Relaxed crystal structures

LiTaO2 (P63/mmc), relaxed in r2SCAN:
{"group": "P6_3/mmc", "cell": {"a": 2.891, "c": 10.48}, "sites": [["Li", "2a", 0, 0, 0], ["Ta", "2d", "2/3", "1/3", 0.25], ["O", "4f", "1/3", "2/3", 0.1227]]}

Li2AlNbO4 (P63/mmc), relaxed in r2SCAN:
{"group": "P6_3/mmc", "cell": {"a": 2.858, "c": 19.884}, "sites": [["Al", "2a", 0, 0, 0], ["O", "4f", "1/3", "2/3", 0.0505], ["Li", "4f", "2/3", "1/3", 0.1183], ["O", "4e", 0, 0, 0.1828], ["Nb", "2c", "1/3", "2/3", 0.25]]}

Li4Al20O31 (R3), relaxed in r2SCAN:
{"group": "R3", "cell": {"a": 11.175, "c": 13.673}, "sites": [["Li", "3a", 0, 0, 0.625], ["Li", "9b", 0.4178, 0.3331, 0.4592], ["Al", "3a", 0, 0, 0.9989], ["Al", "3a", 0, 0, 0.2625], ["Al", "9b", 0.168, 0.8366, 0.3343], ["Al", "9b", 0.6651, 0.8304, 0.5826], ["Al", "9b", 0.6667, 0.5759, 0.4592], ["Al", "9b", 0.9128, 0.0816, 0.4623], ["Al", "9b", 0.0874, 0.1688, 0.7878], ["Al", "9b", 0.333, 0.1725, 0.2917], ["O", "3a", 0, 0, 0.8651], ["O", "9b", 0.5766, 0.6531, 0.5384], ["O", "9b", 0.2571, 0.0138, 0.3789], ["O", "9b", 0.9045, 0.8267, 0.2118], ["O", "9b", 0.6726, 0.8278, 0.7125], ["O", "9b", 0.3408, 0.4287, 0.5444], ["O", "9b", 0.0819, 0.9176, 0.5318], ["O", "9b", 0.845, 0.1719, 0.5379], ["O", "9b", 0.7453, 0.5076, 0.3728], ["O", "9b", 0.1652, 0.0829, 0.7174], ["O", "9b", 0.2446, 0.2371, 0.3728]]}

Li9Al10O19 (R3), relaxed in r2SCAN:
{"group": "R3", "cell": {"a": 12.241, "c": 14.569}, "sites": [["Al", "3a", 0, 0, 0.02], ["Al", "3a", 0, 0, 0.4957], ["Al", "9b", 0.1579, 0.8948, 0.4942], ["Al", "9b", 0.8426, 0.1049, 0.4966], ["Al", "9b", 0.316, 0.7894, 0.4906], ["Al", "9b", 0.6847, 0.2081, 0.5091], ["Al", "9b", 0.6314, 0.58, 0.4979], ["Al", "9b", 0.3684, 0.4193, 0.4902], ["Li", "9b", 0.1535, 0.8885, -0.0071], ["Li", "9b", 0.8411, 0.1065, -0.0106], ["Li", "9b", 0.315, 0.7889, 0.0014], ["Li", "9b", 0.684, 0.2116, -0.0075], ["Li", "9b", 0.6321, 0.5797, -0.0041], ["Li", "9b", 0.3715, 0.4207, -0.0031], ["O", "3a", 0, 0, 0.2455], ["O", "9b", 0.1599, 0.8935, 0.2376], ["O", "9b", 0.8399, 0.1062, 0.2365], ["O", "9b", 0.3165, 0.7896, 0.2321], ["O", "9b", 0.6848, 0.2047, 0.2185], ["O", "9b", 0.6313, 0.5773, 0.2305], ["O", "9b", 0.3692, 0.422, 0.2312], ["O", "3a", 0, 0, 0.7511], ["O", "9b", 0.1631, 0.8932, 0.7541], ["O", "9b", 0.8413, 0.1086, 0.7531], ["O", "9b", 0.3171, 0.7852, 0.7724], ["O", "9b", 0.6839, 0.2107, 0.7586], ["O", "9b", 0.6288, 0.5779, 0.7597], ["O", "9b", 0.3694, 0.4243, 0.7609]]}

Li4Al20O31 (P1), relaxed in r2SCAN:
{"group": "P1", "cell": {"a": 7.879, "b": 7.91, "c": 7.906, "alpha": 89.93, "beta": 89.91, "gamma": 90.09}, "sites": [["Li", "1a", 0.625, 0.625, 0.625], ["Li", "1a", 0.8746, 0.3757, 0.1244], ["Li", "1a", 0.1248, 0.8681, 0.3763], ["Li", "1a", 0.3748, 0.1264, 0.8781], ["Al", "1a", 0.238, 0.2433, 0.2626], ["Al", "1a", 0.9983, 0.9976, 0.999], ["Al", "1a", 0.5022, 0.0025, 0.4966], ["Al", "1a", 0.4972, 0.5013, 0.003], ["Al", "1a", 0.0024, 0.4978, 0.5024], ["Al", "1a", 0.2486, 0.7485, 0.7518], ["Al", "1a", 0.752, 0.2484, 0.7482], ["Al", "1a", 0.7485, 0.7528, 0.2478], ["Al", "1a", 0.1256, 0.3691, 0.8832], ["Al", "1a", 0.8879, 0.1273, 0.3672], ["Al", "1a", 0.3685, 0.8817, 0.1258], ["Al", "1a", 0.3753, 0.6296, 0.3806], ["Al", "1a", 0.3811, 0.3756, 0.6302], ["Al", "1a", 0.6301, 0.3801, 0.3744], ["Al", "1a", 0.8751, 0.8693, 0.6181], ["Al", "1a", 0.6189, 0.8755, 0.8691], ["Al", "1a", 0.8689, 0.6193, 0.8749], ["Al", "1a", 0.6233, 0.1317, 0.1205], ["Al", "1a", 0.1193, 0.6236, 0.1313], ["Al", "1a", 0.1307, 0.1196, 0.629], ["O", "1a", 0.3842, 0.385, 0.3858], ["O", "1a", 0.8654, 0.8655, 0.8641], ["O", "1a", 0.1152, 0.6152, 0.8848], ["O", "1a", 0.8876, 0.1158, 0.6135], ["O", "1a", 0.6149, 0.8858, 0.1151], ["O", "1a", 0.6369, 0.1352, 0.365], ["O", "1a", 0.3651, 0.6358, 0.1353], ["O", "1a", 0.1349, 0.364, 0.6354], ["O", "1a", 0.3821, 0.115, 0.1356], ["O", "1a", 0.1325, 0.3853, 0.1154], ["O", "1a", 0.3847, 0.8687, 0.8847], ["O", "1a", 0.8847, 0.3856, 0.8672], ["O", "1a", 0.8705, 0.886, 0.3844], ["O", "1a", 0.8849, 0.6329, 0.115], ["O", "1a", 0.1163, 0.8865, 0.6308], ["O", "1a", 0.6323, 0.1157, 0.8857], ["O", "1a", 0.6153, 0.3673, 0.6152], ["O", "1a", 0.6163, 0.6148, 0.3676], ["O", "1a", 0.3675, 0.6157, 0.6148], ["O", "1a", 0.382, 0.864, 0.366], ["O", "1a", 0.3657, 0.3821, 0.8641], ["O", "1a", 0.8657, 0.3658, 0.3822], ["O", "1a", 0.1176, 0.1352, 0.8663], ["O", "1a", 0.8656, 0.1181, 0.1345], ["O", "1a", 0.1345, 0.8645, 0.1186], ["O", "1a", 0.883, 0.6359, 0.6343], ["O", "1a", 0.635, 0.8837, 0.6348], ["O", "1a", 0.6346, 0.635, 0.8826], ["O", "1a", 0.6183, 0.365, 0.1346], ["O", "1a", 0.1343, 0.618, 0.3652], ["O", "1a", 0.3634, 0.1345, 0.6157]]}

LiBe2NbO4 (P63/mmc), relaxed in r2SCAN:
{"group": "P6_3/mmc", "cell": {"a": 2.811, "c": 19.525}, "sites": [["Li", "2a", 0, 0, 0], ["O", "4f", "1/3", "2/3", 0.0705], ["Be", "4f", "2/3", "1/3", 0.0989], ["O", "4f", "2/3", "1/3", 0.182], ["Nb", "2c", "1/3", "2/3", 0.25]]}

LiBe11NbO13 (P3m1), relaxed in r2SCAN:
{"group": "P3m1", "cell": {"a": 2.735, "c": 29.307}, "sites": [["Nb", "1b", "1/3", "2/3", -0.0005], ["O", "1a", 0, 0, 0.0456], ["Be", "1a", 0, 0, 0.1015], ["O", "1b", "1/3", "2/3", 0.119], ["Be", "1b", "1/3", "2/3", 0.1753], ["O", "1a", 0, 0, 0.1932], ["Be", "1a", 0, 0, 0.2494], ["O", "1b", "1/3", "2/3", 0.2673], ["Be", "1b", "1/3", "2/3", 0.3235], ["O", "1a", 0, 0, 0.3414], ["Be", "1a", 0, 0, 0.3977], ["O", "1b", "1/3", "2/3", 0.4155], ["Be", "1b", "1/3", "2/3", 0.4718], ["O", "1a", 0, 0, 0.4896], ["Be", "1a", 0, 0, 0.5459], ["O", "1b", "1/3", "2/3", 0.5638], ["Be", "1b", "1/3", "2/3", 0.62], ["O", "1a", 0, 0, 0.6379], ["Be", "1a", 0, 0, 0.6941], ["O", "1b", "1/3", "2/3", 0.712], ["Be", "1b", "1/3", "2/3", 0.7683], ["O", "1a", 0, 0, 0.7861], ["Be", "1a", 0, 0, 0.8422], ["O", "1b", "1/3", "2/3", 0.8613], ["Li", "1c", "2/3", "1/3", 0.9092], ["O", "1a", 0, 0, 0.9524]]}

Li2AlNbO4 (P63/mmc), relaxed in r2SCAN:
{"group": "P6_3/mmc", "cell": {"a": 2.848, "c": 20.207}, "sites": [["Al", "2a", 0, 0, 0], ["O", "4f", "1/3", "2/3", 0.0498], ["Li", "4f", "2/3", "1/3", 0.1162], ["O", "4e", 0, 0, 0.1833], ["Nb", "2d", "2/3", "1/3", 0.25]]}

Li4Al3NbO8 (P63/mmc), relaxed in r2SCAN:
{"group": "P6_3/mmc", "cell": {"a": 2.825, "c": 39.079}, "sites": [["Al", "2a", 0, 0, 0], ["O", "4f", "1/3", "2/3", 0.0259], ["Li", "4f", "2/3", "1/3", 0.0603], ["O", "4e", 0, 0, 0.0947], ["Al", "4f", "1/3", "2/3", 0.1205], ["O", "4f", "2/3", "1/3", 0.1464], ["Li", "4e", 0, 0, 0.1807], ["O", "4f", "1/3", "2/3", 0.2153], ["Nb", "2b", 0, 0, 0.25]]}

Li6Al5NbO12 (R3m), relaxed in r2SCAN:
{"group": "R3m", "cell": {"a": 2.817, "c": 86.716}, "sites": [["Nb", "3a", 0, 0, 0.3178], ["Li", "3a", 0, 0, 0.6814], ["Li", "3a", 0, 0, 0.4024], ["Li", "3a", 0, 0, 0.1235], ["Li", "3a", 0, 0, 0.8445], ["Li", "3a", 0, 0, 0.5655], ["Li", "3a", 0, 0, 0.2865], ["Al", "3a", 0, 0, 0.042], ["Al", "3a", 0, 0, 0.763], ["Al", "3a", 0, 0, 0.484], ["Al", "3a", 0, 0, 0.205], ["Al", "3a", 0, 0, 0.926], ["O", "3a", 0, 0, 0], ["O", "3a", 0, 0, 0.3637], ["O", "3a", 0, 0, 0.7204], ["O", "3a", 0, 0, 0.0847], ["O", "3a", 0, 0, 0.4414], ["O", "3a", 0, 0, 0.8057], ["O", "3a", 0, 0, 0.1624], ["O", "3a", 0, 0, 0.5267], ["O", "3a", 0, 0, 0.8834], ["O", "3a", 0, 0, 0.2477], ["O", "3a", 0, 0, 0.6044], ["O", "3a", 0, 0, 0.9688]]}

Li4Al3NbO8 (R3m), relaxed in r2SCAN:
{"group": "R3m", "cell": {"a": 2.827, "c": 58.395}, "sites": [["Nb", "3a", 0, 0, 0.6436], ["Li", "3a", 0, 0, 0.3552], ["Li", "3a", 0, 0, 0.7692], ["Li", "3a", 0, 0, 0.1832], ["Li", "3a", 0, 0, 0.5971], ["Al", "3a", 0, 0, 0.0623], ["Al", "3a", 0, 0, 0.4763], ["Al", "3a", 0, 0, 0.8903], ["O", "3a", 0, 0, 0], ["O", "3a", 0, 0, 0.7117], ["O", "3a", 0, 0, 0.413], ["O", "3a", 0, 0, 0.1257], ["O", "3a", 0, 0, 0.827], ["O", "3a", 0, 0, 0.5397], ["O", "3a", 0, 0, 0.241], ["O", "3a", 0, 0, 0.9538]]}

Li4Al3NbO8 (P3m1), relaxed in r2SCAN:
{"group": "P3m1", "cell": {"a": 5.702, "c": 14.517}, "sites": [["Al", "1a", 0, 0, 0], ["Nb", "3d", 0.4837, 0.5163, 0.0018], ["O", "1b", "1/3", "2/3", 0.1057], ["O", "3d", 0.8449, 0.1551, 0.0799], ["Li", "1c", "2/3", "1/3", 0.1806], ["Li", "3d", 0.1638, 0.8362, 0.1766], ["O", "1a", 0, 0, 0.2705], ["O", "3d", 0.5017, 0.4983, 0.2706], ["Al", "1b", "1/3", "2/3", 0.3386], ["Al", "3d", 0.8332, 0.1668, 0.3403], ["O", "1c", "2/3", "1/3", 0.4101], ["O", "3d", 0.1669, 0.8331, 0.4088], ["Li", "1a", 0, 0, 0.5017], ["Li", "3d", 0.5001, 0.4999, 0.5019], ["O", "1b", "1/3", "2/3", 0.5945], ["O", "3d", 0.8329, 0.1671, 0.5944], ["Al", "1c", "2/3", "1/3", 0.6643], ["Al", "3d", 0.166, 0.834, 0.6635], ["O", "1a", 0, 0, 0.7317], ["O", "3d", 0.4994, 0.5006, 0.7334], ["Li", "1b", "1/3", "2/3", 0.8183], ["Li", "3d", 0.8318, 0.1682, 0.8286], ["O", "1c", "2/3", "1/3", 0.9163], ["O", "3d", 0.1527, 0.8473, 0.9155]]}
